Relaxed structures from a DFT study of the reaction O-AlMe2* + H2O + H2O → O-AlMe(OH)* + CH4 + H2O (co-reactant's ligand exchange; following O-H* + AlMe3 → O-AlMe2* + CH4; the grafted Al is bonded to one O and one OH of the surface) on α-cristobalite SiO2(101) with 4.9 single silanols per nm²

They can include metastable forms and reference structures, such as a clean host or a free molecule. Learned potentials proposed many of the starting structures, and made any amorphous part.

A slab (AlC2H25O66Si32), relaxed in r2SCAN+rVV10 with the first 40 atoms held:
126
Lattice="12.8567 0 0 -2.0524 12.6918 0 0 0 25" pbc="T T F"
H 7.08 2.814 6
H 3.353 5.987 6
H -0.375 9.16 6
H 8.755 12.333 6
H 1.73 0.184 6.474
H 10.859 3.357 6.474
H 7.132 6.53 6.474
H 3.405 9.703 6.474
O 5.86 1.102 7.332
O 2.133 4.275 7.332
O 11.262 7.448 7.332
O 7.535 10.621 7.332
Si 6.589 2.542 7.355
Si 2.862 5.715 7.355
Si -0.866 8.888 7.355
Si 8.264 12.061 7.355
Si 2.254 0.295 7.843
O 9.267 0.518 7.774
Si 11.383 3.467 7.843
O 5.539 3.691 7.774
Si 7.656 6.64 7.843
O 1.812 6.864 7.774
Si 3.929 9.813 7.843
O 10.941 10.037 7.774
O 0 2.816 7.898
O 9.129 5.989 7.898
O 5.402 9.162 7.898
O 1.675 12.335 7.898
Si 5.232 0.017 8.345
O 2.383 1.84 8.29
Si 1.505 3.19 8.345
O 11.512 5.013 8.29
Si 10.634 6.363 8.345
O 7.785 8.186 8.29
Si 6.907 9.536 8.345
O 4.058 11.358 8.29
O 7.806 2.577 8.414
O 4.078 5.75 8.414
O 0.351 8.923 8.414
O 9.481 12.096 8.414
Si 1.648 8.064 8.849
Si 10.785 11.238 8.85
Si 9.106 1.719 8.857
O 10.406 2.676 8.864
Si 5.377 4.892 8.855
O 6.68 5.848 8.863
O 2.955 9.015 8.864
O -0.778 12.201 8.863
O 5.238 0.698 9.804
O 1.515 3.833 9.822
O 10.654 7.005 9.824
O 6.91 10.169 9.829
O 1.43 7.471 10.333
O 10.624 10.65 10.347
O 8.949 1.146 10.367
O 5.188 4.334 10.359
Si 4.57 0.441 11.249
O 0.012 2.212 11.248
O 9.193 5.355 11.248
O 1.767 11.703 11.197
Si 0.834 3.612 11.261
Si 9.987 6.767 11.267
O 5.499 8.53 11.322
Si 6.269 9.952 11.29
O 3.546 1.637 11.612
O -0.165 4.835 11.59
O 8.977 7.985 11.601
O 5.258 11.163 11.629
Si 9.388 1.369 11.912
Si 5.649 4.541 11.9
Si 1.92 7.706 11.857
Si -1.726 10.893 11.869
O 7.124 3.937 12.146
O 3.384 7.055 12.078
O 10.855 0.76 12.245
O 2.081 9.265 12.201
O -0.263 10.305 12.154
O -1.667 12.468 12.215
O 5.768 0.503 12.338
O 9.492 2.935 12.276
O 5.763 6.104 12.294
Si 12.424 1.151 12.392
O 1.991 3.616 12.388
Si 8.667 4.32 12.388
O 11.14 6.799 12.398
Si 4.909 7.467 12.396
O 7.471 9.995 12.378
Si 1.305 10.683 12.393
Si 8.789 9.121 12.735
Si 3.316 2.762 12.759
O 4.596 3.751 12.838
Si -0.39 5.945 12.751
O 0.878 6.944 12.836
O 10.056 10.133 12.828
Si 4.986 12.297 12.76
O 8.356 0.557 12.867
O 8.885 5.012 13.846
O 1.681 11.349 13.778
O -0.157 1.788 13.862
O 5.104 8.133 13.873
H 8.36 12.253 14.066
H 0.762 1.765 14.169
O 2.925 2.1 14.186
H 9.787 4.986 14.195
O -0.741 5.226 14.167
O 8.543 8.47 14.202
O 4.623 11.59 14.171
H 8.609 7.514 14.296
H -0.286 4.407 14.39
H 4.34 8.251 14.452
H 3.52 1.482 14.631
H 9.317 11.214 14.65
H 5.532 10.896 14.738
H 6.389 9.418 14.785
O 8.495 11.685 14.838
Al 2.946 11.381 15.017
H 7.237 10.753 15.092
H 2.697 8.813 15.185
O 6.355 10.281 15.237
H 5.19 1.22 15.646
C 3.043 9.6 15.871
C 4.823 0.304 16.129
H 4.025 9.322 16.269
H 3.809 0.498 16.496
H 2.356 9.539 16.722
H 5.442 0.203 17.027

A slab (AlC2H25O66Si32), relaxed in r2SCAN+rVV10 with the first 40 atoms held:
126
Lattice="12.8567 0 0 -2.0524 12.6918 0 0 0 25" pbc="T T F"
H 7.08 2.814 6
H 3.353 5.987 6
H -0.375 9.16 6
H 8.755 12.333 6
H 1.73 0.184 6.474
H 10.859 3.357 6.474
H 7.132 6.53 6.474
H 3.405 9.703 6.474
O 5.86 1.102 7.332
O 2.133 4.275 7.332
O 11.262 7.448 7.332
O 7.535 10.621 7.332
Si 6.589 2.542 7.355
Si 2.862 5.715 7.355
Si -0.866 8.888 7.355
Si 8.264 12.061 7.355
Si 2.254 0.295 7.843
O 9.267 0.518 7.774
Si 11.383 3.467 7.843
O 5.539 3.691 7.774
Si 7.656 6.64 7.843
O 1.812 6.864 7.774
Si 3.929 9.813 7.843
O 10.941 10.037 7.774
O 0 2.816 7.898
O 9.129 5.989 7.898
O 5.402 9.162 7.898
O 1.675 12.335 7.898
Si 5.232 0.017 8.345
O 2.383 1.84 8.29
Si 1.505 3.19 8.345
O 11.512 5.013 8.29
Si 10.634 6.363 8.345
O 7.785 8.186 8.29
Si 6.907 9.536 8.345
O 4.058 11.358 8.29
O 7.806 2.577 8.414
O 4.078 5.75 8.414
O 0.351 8.923 8.414
O 9.481 12.096 8.414
Si 9.099 1.72 8.846
Si 1.648 8.063 8.85
O 10.409 2.667 8.869
Si 5.379 4.893 8.853
O 6.682 5.849 8.862
O 2.954 9.015 8.864
Si 10.785 11.239 8.855
O -0.777 12.201 8.863
O 5.247 0.687 9.811
O 1.528 3.801 9.837
O 10.667 7.004 9.824
O 6.93 10.174 9.826
O 8.853 1.143 10.338
O 1.435 7.465 10.333
O 5.205 4.329 10.355
O 10.634 10.676 10.366
O 9.29 5.286 11.242
O 1.792 11.681 11.204
Si 4.593 0.419 11.261
O 0.088 2.177 11.326
Si 0.902 3.58 11.304
Si 10.036 6.723 11.276
O 5.557 8.477 11.281
Si 6.308 9.906 11.286
O -0.11 4.797 11.625
O 8.991 7.906 11.633
O 5.27 11.089 11.649
O 3.585 1.611 11.656
Si 9.39 1.313 11.849
Si 1.956 7.683 11.85
Si 5.702 4.523 11.886
Si -1.714 10.874 11.895
O 10.855 0.648 11.992
O 3.425 7.035 12.037
O 7.182 3.914 12.098
O 2.106 9.242 12.203
O -0.242 10.297 12.158
O 5.803 0.45 12.346
O 9.53 2.859 12.279
O 5.812 6.081 12.297
O -1.688 12.428 12.337
Si 12.367 1.104 12.383
O 2.068 3.605 12.416
Si 8.727 4.262 12.373
O 11.197 6.776 12.396
Si 4.949 7.441 12.373
O 7.512 9.957 12.37
Si 1.329 10.658 12.395
Si 8.811 9.06 12.747
Si 5.024 12.253 12.741
Si 3.386 2.745 12.807
O 4.674 3.729 12.836
Si -0.337 5.921 12.769
O 0.932 6.919 12.847
O 10.085 10.065 12.837
O 8.408 0.486 12.855
O 12.418 1.817 13.841
O 8.934 4.947 13.836
O 5.14 8.148 13.824
O 1.717 11.314 13.784
H 8.291 12.205 13.888
H 9.837 4.941 14.182
O -0.691 5.219 14.193
O 8.552 8.438 14.223
O 4.659 11.569 14.189
O 3.086 2.126 14.259
H 8.575 7.48 14.325
H -0.222 4.41 14.421
H 4.402 8.224 14.441
H 9.402 11.3 14.392
H 12.161 1.27 14.591
H 3.673 1.48 14.664
H 5.452 11.031 14.681
O 8.709 11.899 14.706
H 6.634 9.5 14.92
Al 2.937 11.309 15.053
H 2.737 8.732 15.167
H 7.328 10.854 15.249
O 6.481 10.364 15.333
H 5.271 1.118 15.765
C 3.08 9.516 15.857
C 4.874 0.196 16.211
H 4.075 9.256 16.234
H 3.868 0.412 16.583
H 2.411 9.435 16.719
H 5.491 0.033 17.102

A slab (AlC2H25O66Si32), relaxed in r2SCAN+rVV10 with the first 40 atoms held:
126
Lattice="12.8567 0 0 -2.0524 12.6918 0 0 0 25" pbc="T T F"
H 7.08 2.814 6
H 3.353 5.987 6
H -0.375 9.16 6
H 8.755 12.333 6
H 1.73 0.184 6.474
H 10.859 3.357 6.474
H 7.132 6.53 6.474
H 3.405 9.703 6.474
O 5.86 1.102 7.332
O 2.133 4.275 7.332
O 11.262 7.448 7.332
O 7.535 10.621 7.332
Si 6.589 2.542 7.355
Si 2.862 5.715 7.355
Si -0.866 8.888 7.355
Si 8.264 12.061 7.355
Si 2.254 0.295 7.843
O 9.267 0.518 7.774
Si 11.383 3.467 7.843
O 5.539 3.691 7.774
Si 7.656 6.64 7.843
O 1.812 6.864 7.774
Si 3.929 9.813 7.843
O 10.941 10.037 7.774
O 0 2.816 7.898
O 9.129 5.989 7.898
O 5.402 9.162 7.898
O 1.675 12.335 7.898
Si 5.232 0.017 8.345
O 2.383 1.84 8.29
Si 1.505 3.19 8.345
O 11.512 5.013 8.29
Si 10.634 6.363 8.345
O 7.785 8.186 8.29
Si 6.907 9.536 8.345
O 4.058 11.358 8.29
O 7.806 2.577 8.414
O 4.078 5.75 8.414
O 0.351 8.923 8.414
O 9.481 12.096 8.414
Si 9.104 1.72 8.849
Si 1.649 8.065 8.848
O 10.408 2.672 8.867
Si 5.378 4.892 8.855
O 6.681 5.847 8.863
O 2.954 9.017 8.864
Si 10.785 11.235 8.851
O -0.78 12.203 8.861
O 5.249 0.695 9.809
O 1.512 3.822 9.829
O 10.641 7.012 9.823
O 6.927 10.177 9.823
O 1.439 7.469 10.332
O 10.643 10.622 10.338
O 8.912 1.143 10.353
O 5.19 4.331 10.36
O 1.77 11.711 11.202
Si 4.583 0.441 11.255
O 0.045 2.231 11.326
Si 0.863 3.628 11.288
O 9.228 5.348 11.263
Si 9.997 6.774 11.279
O 5.535 8.522 11.307
Si 6.301 9.945 11.287
O 3.576 1.645 11.629
O -0.127 4.857 11.617
O 8.974 7.969 11.649
O 5.277 11.155 11.614
Si 1.958 7.712 11.845
Si 9.407 1.36 11.875
Si 5.676 4.539 11.893
Si -1.704 10.868 11.86
O 10.868 0.731 12.139
O 7.15 3.922 12.119
O 3.418 7.051 12.052
O 2.128 9.273 12.177
O -0.237 10.284 12.153
O -1.627 12.453 12.154
O 9.517 2.918 12.269
O 5.797 6.1 12.285
O 5.782 0.476 12.352
Si 12.423 1.099 12.379
O 2.034 3.64 12.4
Si 8.69 4.304 12.386
O 11.167 6.816 12.392
Si 4.942 7.466 12.388
O 7.497 10.018 12.373
Si 1.326 10.673 12.388
Si 5.019 12.289 12.733
Si 3.349 2.774 12.774
Si -0.358 5.984 12.761
O 0.917 6.972 12.843
Si 8.806 9.141 12.758
O 10.087 10.121 12.822
O 8.38 0.561 12.864
O 4.637 3.751 12.851
O 5.146 8.138 13.85
O 1.716 11.326 13.778
O -0.251 1.608 13.92
O 8.884 4.971 13.857
H 0.664 1.656 14.232
O 2.956 2.114 14.202
H 9.781 4.97 14.214
O -0.717 5.301 14.194
O 8.53 8.525 14.238
O 4.675 11.573 14.166
H 8.499 7.568 14.335
H 9.651 0.302 14.462
H 4.41 8.263 14.46
H 3.558 1.506 14.648
H -0.121 4.642 14.56
H 5.493 11.024 14.671
H 6.846 9.642 14.917
Al 2.957 11.357 15.029
H 11.046 0.191 15.079
H 2.745 8.794 15.228
O 8.079 12.605 15.203
O 6.504 10.449 15.335
H 7.25 11.094 15.375
H 5.248 1.204 15.594
C 3.106 9.593 15.891
C 4.882 0.305 16.107
H 4.112 9.34 16.243
H 3.879 0.518 16.491
H 2.461 9.53 16.773
H 5.52 0.217 16.993

A slab (AlC2H25O66Si32), relaxed in r2SCAN+rVV10 with the first 40 atoms held:
126
Lattice="12.8567 0 0 -2.0524 12.6918 0 0 0 25" pbc="T T F"
H 7.08 2.814 6
H 3.353 5.987 6
H -0.375 9.16 6
H 8.755 12.333 6
H 1.73 0.184 6.474
H 10.859 3.357 6.474
H 7.132 6.53 6.474
H 3.405 9.703 6.474
O 5.86 1.102 7.332
O 2.133 4.275 7.332
O 11.262 7.448 7.332
O 7.535 10.621 7.332
Si 6.589 2.542 7.355
Si 2.862 5.715 7.355
Si -0.866 8.888 7.355
Si 8.264 12.061 7.355
Si 2.254 0.294 7.843
O 9.266 0.518 7.774
Si 11.383 3.467 7.843
O 5.539 3.691 7.774
Si 7.656 6.64 7.843
O 1.812 6.864 7.774
Si 3.929 9.813 7.843
O 10.942 10.037 7.774
O 0 2.816 7.898
O 9.129 5.989 7.898
O 5.402 9.162 7.898
O 1.675 12.335 7.898
Si 5.232 0.017 8.345
O 2.383 1.84 8.29
Si 1.505 3.19 8.345
O 11.512 5.013 8.29
Si 10.634 6.363 8.345
O 7.785 8.186 8.29
Si 6.907 9.536 8.345
O 4.058 11.358 8.29
O 7.806 2.577 8.414
O 4.078 5.75 8.414
O 0.351 8.923 8.414
O 9.48 12.096 8.414
Si 1.649 8.066 8.846
Si 10.775 11.239 8.84
Si 9.108 1.718 8.853
O 10.406 2.679 8.863
Si 5.376 4.891 8.857
O 6.68 5.846 8.865
O 2.956 9.015 8.866
O -0.775 12.188 8.867
O 5.285 0.656 9.825
O 1.535 3.843 9.821
O 10.661 6.997 9.83
O 6.935 10.151 9.839
O 8.958 1.129 10.349
O 1.433 7.477 10.334
O 10.524 10.649 10.323
O 5.173 4.331 10.36
O 0.17 2.121 11.233
O 1.884 11.629 11.246
Si 4.681 0.367 11.294
Si 0.925 3.549 11.28
O 9.24 5.347 11.286
Si 10.036 6.75 11.292
Si 6.354 9.916 11.324
O 5.617 8.475 11.364
O 3.633 1.544 11.656
O -0.116 4.72 11.683
O 9.048 7.97 11.667
O 5.325 11.099 11.692
Si 1.986 7.67 11.839
O -0.231 10.163 11.845
Si -1.687 10.833 11.788
Si 9.481 1.342 11.87
Si 5.698 4.482 11.886
O 7.179 3.864 12.034
O 3.453 7.012 11.983
O 10.955 0.72 12.095
O 9.598 2.914 12.226
O -1.559 12.384 12.205
O 5.807 6.033 12.337
O 2.129 9.214 12.26
Si 1.265 10.592 12.335
O 5.858 0.405 12.399
Si 12.507 1.065 12.355
O 2.106 3.575 12.38
Si 8.707 4.252 12.364
O 11.228 6.762 12.388
Si 4.964 7.409 12.388
O 7.568 9.972 12.4
O 8.445 0.585 12.842
Si 3.403 2.688 12.775
Si -0.313 5.908 12.756
O 0.975 6.875 12.828
Si 8.884 9.127 12.784
Si 5.135 12.264 12.812
O 4.687 3.669 12.854
O 10.205 10.068 12.86
O -0.119 1.698 13.835
O 1.279 11.23 13.785
O 8.819 4.866 13.863
O 5.069 8.112 13.858
H 0.795 1.696 14.154
O 3 2.028 14.206
O -0.654 5.309 14.245
H 9.667 4.775 14.306
O 8.759 8.497 14.285
O 5.006 11.634 14.294
H 4.571 10.78 14.372
H 3.417 1.205 14.482
H 4.456 7.84 14.548
H 7.899 8.144 14.534
H -0.158 4.545 14.554
H -1.376 10.214 14.596
H 2.104 8.324 15.054
H 10.24 7.69 15.176
O -0.719 9.852 15.207
H 11.492 6.766 15.272
H -1.026 8.9 15.409
Al 0.998 10.626 15.421
O 11.092 7.573 15.633
C 2.154 9.085 15.842
H 3.2 9.403 15.938
H 2.065 0.138 16.336
C 0.815 12.147 16.637
H 3.786 0.051 16.692
H 1.903 8.589 16.785
H 0.59 11.844 17.663

A slab (AlCH19O65Si32), relaxed in r2SCAN+rVV10 with the first 40 atoms held:
118
Lattice="12.8567 0 0 -2.0524 12.6918 0 0 0 25" pbc="T T F"
H 7.08 2.814 6
H 3.353 5.987 6
H -0.375 9.16 6
H 8.755 12.333 6
H 1.73 0.184 6.474
H 10.859 3.357 6.474
H 7.132 6.53 6.474
H 3.405 9.703 6.474
O 5.86 1.102 7.332
O 2.133 4.275 7.332
O 11.262 7.448 7.332
O 7.535 10.621 7.332
Si 6.589 2.542 7.355
Si 2.862 5.715 7.355
Si -0.866 8.888 7.355
Si 8.264 12.061 7.355
Si 2.254 0.295 7.843
O 9.267 0.518 7.774
Si 11.383 3.467 7.843
O 5.539 3.691 7.774
Si 7.656 6.64 7.843
O 1.812 6.864 7.774
Si 3.929 9.813 7.843
O 10.941 10.037 7.774
O 0 2.816 7.898
O 9.129 5.989 7.898
O 5.402 9.162 7.898
O 1.675 12.335 7.898
Si 5.232 0.017 8.345
O 2.383 1.84 8.29
Si 1.505 3.19 8.345
O 11.512 5.013 8.29
Si 10.634 6.363 8.345
O 7.785 8.186 8.29
Si 6.907 9.536 8.345
O 4.058 11.358 8.29
O 7.806 2.577 8.414
O 4.078 5.75 8.414
O 0.351 8.923 8.414
O 9.481 12.096 8.414
Si 1.649 8.063 8.85
Si 9.106 1.719 8.856
O 10.407 2.675 8.865
Si 5.378 4.894 8.856
O 6.681 5.849 8.862
O 2.952 9.02 8.863
Si 10.782 11.236 8.856
O -0.777 12.197 8.862
O 5.217 0.672 9.819
O 1.516 3.833 9.821
O 10.648 7.004 9.824
O 6.939 10.19 9.818
O 1.456 7.458 10.333
O 8.923 1.151 10.365
O 5.195 4.351 10.367
O 10.606 10.655 10.354
O 9.187 5.351 11.25
O 5.453 8.527 11.199
Si 6.254 9.931 11.244
Si 4.517 0.464 11.258
O 0.039 2.198 11.252
Si 0.834 3.612 11.261
Si 9.971 6.771 11.263
O 1.675 11.749 11.257
O 3.556 1.702 11.616
O -0.184 4.831 11.571
O 8.95 7.982 11.586
O 5.224 11.138 11.572
Si 9.386 1.367 11.905
Si 5.643 4.574 11.91
Si 1.914 7.718 11.865
Si 11.069 10.878 11.895
O 3.389 7.114 12.138
O 10.853 0.778 12.191
O 7.111 3.964 12.178
O 2.042 9.289 12.169
O -0.326 10.275 12.186
O -1.691 12.451 12.24
O 5.728 0.47 12.35
O 9.462 2.928 12.292
O 5.771 6.143 12.292
Si 12.414 1.145 12.395
O 1.98 3.653 12.395
Si 8.662 4.327 12.399
O 11.124 6.802 12.397
Si 4.927 7.514 12.361
O 7.393 9.96 12.39
Si 1.23 10.673 12.41
Si -0.403 5.941 12.733
Si 8.727 9.101 12.739
Si 4.982 12.297 12.657
O 8.323 0.547 12.839
Si 3.307 2.806 12.792
O 0.862 6.944 12.824
O 9.989 10.104 12.827
O 4.58 3.811 12.851
O 5.153 8.28 13.794
O 1.604 11.269 13.832
O -0.175 1.81 13.857
O 8.915 5.017 13.855
O -0.747 5.207 14.146
O 4.558 11.49 14.08
H 0.742 1.775 14.172
O 2.953 2.13 14.205
H 9.828 4.983 14.175
H 6.042 8.191 14.166
O 8.371 8.375 14.153
H 4.917 10.588 14.163
H -0.327 4.357 14.323
H 8.738 7.498 14.309
H 3.628 1.561 14.671
Al 2.817 11.6 15.017
O 4.749 0.609 15.364
H 3.337 9.307 16.014
H 5.179 1.006 16.121
C 3.112 10.297 16.423
H 2.224 10.179 17.049
H 3.937 10.564 17.091

A slab (AlCH19O65Si32), relaxed in r2SCAN+rVV10 with the first 40 atoms held:
118
Lattice="12.8567 0 0 -2.0524 12.6918 0 0 0 25" pbc="T T F"
H 7.08 2.814 6
H 3.353 5.987 6
H -0.375 9.16 6
H 8.755 12.333 6
H 1.73 0.184 6.474
H 10.859 3.357 6.474
H 7.132 6.53 6.474
H 3.405 9.703 6.474
O 5.86 1.102 7.332
O 2.133 4.275 7.332
O 11.262 7.448 7.332
O 7.535 10.621 7.332
Si 6.589 2.542 7.355
Si 2.862 5.715 7.355
Si -0.866 8.888 7.355
Si 8.264 12.061 7.355
Si 2.254 0.295 7.843
O 9.267 0.518 7.774
Si 11.383 3.467 7.843
O 5.539 3.691 7.774
Si 7.656 6.64 7.843
O 1.812 6.864 7.774
Si 3.929 9.813 7.843
O 10.941 10.037 7.774
O 0 2.816 7.898
O 9.129 5.989 7.898
O 5.402 9.162 7.898
O 1.675 12.335 7.898
Si 5.232 0.017 8.345
O 2.383 1.84 8.29
Si 1.505 3.19 8.345
O 11.512 5.013 8.29
Si 10.634 6.363 8.345
O 7.785 8.186 8.29
Si 6.907 9.536 8.345
O 4.058 11.358 8.29
O 7.806 2.577 8.414
O 4.078 5.75 8.414
O 0.351 8.923 8.414
O 9.481 12.096 8.414
Si 1.644 8.062 8.846
Si 9.106 1.72 8.856
O 10.407 2.675 8.865
Si 5.377 4.895 8.857
O 6.681 5.848 8.863
O 2.953 9.013 8.865
Si 10.784 11.237 8.854
O -0.776 12.198 8.861
O 5.229 0.671 9.82
O 1.532 3.838 9.818
O 10.649 7.006 9.823
O 6.948 10.155 9.835
O 1.399 7.455 10.319
O 8.928 1.155 10.368
O 5.187 4.36 10.371
O 10.623 10.656 10.35
O 0.064 2.181 11.226
O 9.205 5.344 11.248
O 1.745 11.692 11.243
Si 4.549 0.428 11.262
Si 0.855 3.595 11.256
Si 9.988 6.765 11.27
O 5.475 8.514 11.269
Si 6.305 9.903 11.285
O 3.56 1.639 11.637
O -0.169 4.801 11.578
O 8.971 7.972 11.612
O 5.28 11.12 11.604
Si 1.905 7.669 11.838
Si 9.411 1.37 11.903
Si 5.643 4.549 11.915
Si -1.75 10.881 11.885
O 3.375 7.014 12.005
O 7.121 3.949 12.146
O 10.879 0.774 12.171
O 2.069 9.23 12.182
O -0.288 10.266 12.159
O -1.646 12.455 12.23
O 5.763 0.45 12.349
O 9.482 2.93 12.298
Si 12.44 1.138 12.378
O 2.005 3.619 12.388
Si 8.667 4.322 12.391
O 5.745 6.108 12.355
O 11.152 6.781 12.391
Si 4.88 7.47 12.351
O 7.439 9.917 12.43
Si 1.273 10.63 12.397
Si -0.391 5.908 12.742
Si 5.024 12.293 12.668
O 8.357 0.553 12.848
Si 3.318 2.761 12.797
O 0.884 6.901 12.833
Si 8.798 9.088 12.783
O 10.027 10.132 12.823
O 4.601 3.753 12.853
O -0.157 1.817 13.836
O 4.99 8.278 13.774
O 1.646 11.235 13.817
O 8.867 5.019 13.851
O 4.603 11.505 14.104
H 0.755 1.772 14.163
O 2.956 2.104 14.218
H 9.775 5.051 14.182
O -0.735 5.17 14.152
H 8.505 7.436 14.25
O 8.665 8.385 14.232
H 5.007 10.627 14.216
H -0.373 4.288 14.293
H 4.782 7.801 14.581
H 3.622 1.527 14.684
Al 2.849 11.569 15.007
O 4.743 0.567 15.387
H 3.161 9.229 15.973
H 5.192 0.971 16.129
C 3.14 10.239 16.395
H 4.07 10.378 16.954
H 2.329 10.241 17.128

A slab (AlCH19O65Si32), relaxed in r2SCAN+rVV10 with the first 40 atoms held:
118
Lattice="12.8567 0 0 -2.0524 12.6918 0 0 0 25" pbc="T T F"
H 7.08 2.814 6
H 3.353 5.987 6
H -0.375 9.16 6
H 8.755 12.333 6
H 1.73 0.184 6.474
H 10.859 3.357 6.474
H 7.132 6.53 6.474
H 3.405 9.703 6.474
O 5.86 1.102 7.332
O 2.133 4.275 7.332
O 11.262 7.448 7.332
O 7.535 10.621 7.332
Si 6.589 2.542 7.355
Si 2.862 5.715 7.355
Si -0.866 8.888 7.355
Si 8.264 12.061 7.355
Si 2.254 0.294 7.843
O 9.266 0.518 7.774
Si 11.383 3.467 7.843
O 5.539 3.691 7.774
Si 7.656 6.64 7.843
O 1.812 6.864 7.774
Si 3.929 9.813 7.843
O 10.942 10.037 7.774
O 0 2.816 7.898
O 9.129 5.989 7.898
O 5.402 9.162 7.898
O 1.675 12.335 7.898
Si 5.232 0.017 8.345
O 2.383 1.84 8.29
Si 1.505 3.19 8.345
O 11.512 5.013 8.29
Si 10.634 6.363 8.345
O 7.785 8.186 8.29
Si 6.907 9.536 8.345
O 4.058 11.358 8.29
O 7.806 2.577 8.414
O 4.078 5.75 8.414
O 0.351 8.923 8.414
O 9.48 12.096 8.414
Si 1.645 8.063 8.846
Si 9.107 1.719 8.857
O 10.407 2.674 8.865
Si 5.377 4.895 8.857
O 6.681 5.848 8.864
O 2.954 9.013 8.865
Si 10.784 11.237 8.854
O -0.776 12.199 8.861
O 5.229 0.672 9.819
O 1.531 3.837 9.819
O 10.65 7.006 9.823
O 6.947 10.156 9.835
O 1.401 7.455 10.319
O 10.623 10.654 10.35
O 8.928 1.156 10.368
O 5.186 4.359 10.37
O 0.066 2.181 11.232
O 9.208 5.343 11.247
O 1.746 11.692 11.241
Si 4.55 0.428 11.262
Si 0.857 3.595 11.259
Si 9.99 6.764 11.269
O 5.476 8.514 11.268
Si 6.306 9.903 11.286
O 3.56 1.638 11.639
O -0.167 4.801 11.583
O 8.971 7.968 11.614
O 5.282 11.12 11.608
Si 1.91 7.67 11.836
Si 9.413 1.37 11.903
Si 5.646 4.548 11.913
Si -1.748 10.877 11.883
O 3.38 7.014 12.001
O 7.125 3.948 12.143
O 10.881 0.771 12.169
O 2.075 9.231 12.18
O -0.285 10.263 12.156
O -1.645 12.451 12.228
O 5.764 0.45 12.349
O 9.487 2.929 12.299
Si 4.885 7.469 12.35
Si 12.442 1.134 12.38
O 2.008 3.621 12.389
Si 8.67 4.32 12.389
O 5.749 6.107 12.354
O 11.153 6.782 12.391
O 7.443 9.92 12.428
Si 1.276 10.629 12.395
Si -0.388 5.912 12.743
Si 5.026 12.294 12.67
O 8.358 0.555 12.849
Si 3.321 2.761 12.798
O 0.888 6.904 12.831
Si 8.798 9.085 12.783
O 10.032 10.125 12.823
O 4.606 3.751 12.853
O -0.157 1.804 13.841
O 8.871 5.019 13.849
O 4.997 8.273 13.773
O 1.648 11.235 13.815
O 4.605 11.512 14.109
H 0.756 1.76 14.166
O 2.958 2.107 14.22
H 9.778 5.031 14.186
O -0.733 5.183 14.157
O 8.651 8.385 14.232
H 5.019 10.642 14.234
H -0.346 4.315 14.317
H 8.554 7.427 14.254
H 4.87 7.777 14.585
H 3.622 1.529 14.688
Al 2.848 11.568 15.008
O 4.737 0.564 15.395
H 3.207 9.228 15.952
H 5.182 0.964 16.141
C 3.145 10.231 16.388
H 4.057 10.39 16.971
H 2.316 10.199 17.1

A slab (AlCH19O65Si32), relaxed in r2SCAN+rVV10 with the first 40 atoms held:
118
Lattice="12.8567 0 0 -2.0524 12.6918 0 0 0 25" pbc="T T F"
H 7.08 2.814 6
H 3.353 5.987 6
H -0.375 9.16 6
H 8.755 12.333 6
H 1.73 0.184 6.474
H 10.859 3.357 6.474
H 7.132 6.53 6.474
H 3.405 9.703 6.474
O 5.86 1.102 7.332
O 2.133 4.275 7.332
O 11.262 7.448 7.332
O 7.535 10.621 7.332
Si 6.589 2.542 7.355
Si 2.862 5.715 7.355
Si -0.866 8.888 7.355
Si 8.264 12.061 7.355
Si 2.254 0.295 7.843
O 9.267 0.518 7.774
Si 11.383 3.467 7.843
O 5.539 3.691 7.774
Si 7.656 6.64 7.843
O 1.812 6.864 7.774
Si 3.929 9.813 7.843
O 10.941 10.037 7.774
O 0 2.816 7.898
O 9.129 5.989 7.898
O 5.402 9.162 7.898
O 1.675 12.335 7.898
Si 5.232 0.017 8.345
O 2.383 1.84 8.29
Si 1.505 3.19 8.345
O 11.512 5.013 8.29
Si 10.634 6.363 8.345
O 7.785 8.186 8.29
Si 6.907 9.536 8.345
O 4.058 11.358 8.29
O 7.806 2.577 8.414
O 4.078 5.75 8.414
O 0.351 8.923 8.414
O 9.481 12.096 8.414
Si 9.102 1.719 8.846
Si 5.381 4.893 8.845
O 10.409 2.671 8.864
O 6.681 5.849 8.866
Si 1.649 8.067 8.862
O 2.957 9.014 8.862
Si 10.775 11.238 8.85
O -0.775 12.19 8.867
O 5.306 0.662 9.816
O 10.679 7.007 9.821
O 6.892 10.158 9.839
O 1.554 3.772 9.857
O 8.882 1.14 10.333
O 5.202 4.296 10.337
O 10.519 10.683 10.344
O 1.446 7.53 10.375
O 1.879 11.558 11.135
Si 4.652 0.305 11.239
O 9.268 5.288 11.199
O 0.085 2.095 11.261
Si 0.904 3.488 11.302
Si 10.031 6.716 11.263
Si 6.304 9.921 11.325
O 5.543 8.491 11.35
O 3.554 1.468 11.56
O 8.995 7.891 11.634
O -0.076 4.707 11.673
O 5.301 11.114 11.737
Si 9.405 1.321 11.851
Si 5.72 4.495 11.856
Si 1.941 7.701 11.914
O -0.289 10.208 11.91
Si 11.083 10.813 11.854
O 10.859 0.637 12.01
O 7.195 3.892 12.09
O 3.414 7.064 12.078
O 9.589 2.884 12.233
Si 8.746 4.256 12.34
O 5.774 6.04 12.278
Si 1.219 10.641 12.32
O -1.675 12.363 12.334
O 5.769 0.403 12.395
Si 12.379 1.039 12.354
O 2.066 3.408 12.45
O 11.199 6.709 12.38
Si 4.947 7.429 12.423
O 2.03 9.241 12.386
O 7.523 9.94 12.388
Si 3.449 2.621 12.665
O 8.361 0.607 12.839
O 4.689 3.632 12.783
Si -0.341 5.863 12.778
Si 8.801 9.032 12.771
O 10.106 9.987 12.842
Si 5.052 12.272 12.849
O 0.922 6.862 12.858
O 1.271 11.5 13.655
O 12.545 1.792 13.795
O 8.95 4.946 13.803
O 5.036 7.991 13.933
O 3.455 1.81 14.149
H 9.853 4.928 14.15
O -0.704 5.156 14.202
O 8.472 8.336 14.201
H -0.361 4.265 14.335
H 8.702 7.407 14.302
H 5.873 8.341 14.256
O 4.84 11.662 14.315
H -0.179 1.239 14.572
H 4.201 2.088 14.707
H 4.106 12.026 14.851
Al 1.171 12.679 14.892
H -1.304 12.252 15.342
O 4.764 0.152 15.703
C 1.563 0.02 15.913
H 1.261 1.027 16.216
H 4.861 0.014 16.645
H -0.413 12.126 16.833
